Relaxed crystal structures

Fe3As (Pm-3m), relaxed in PBE:
{"group": "Pm-3m", "cell": {"a": 3.696}, "sites": [["Fe", "3c", 0, 0.5, 0.5], ["As", "1a", 0, 0, 0]]}
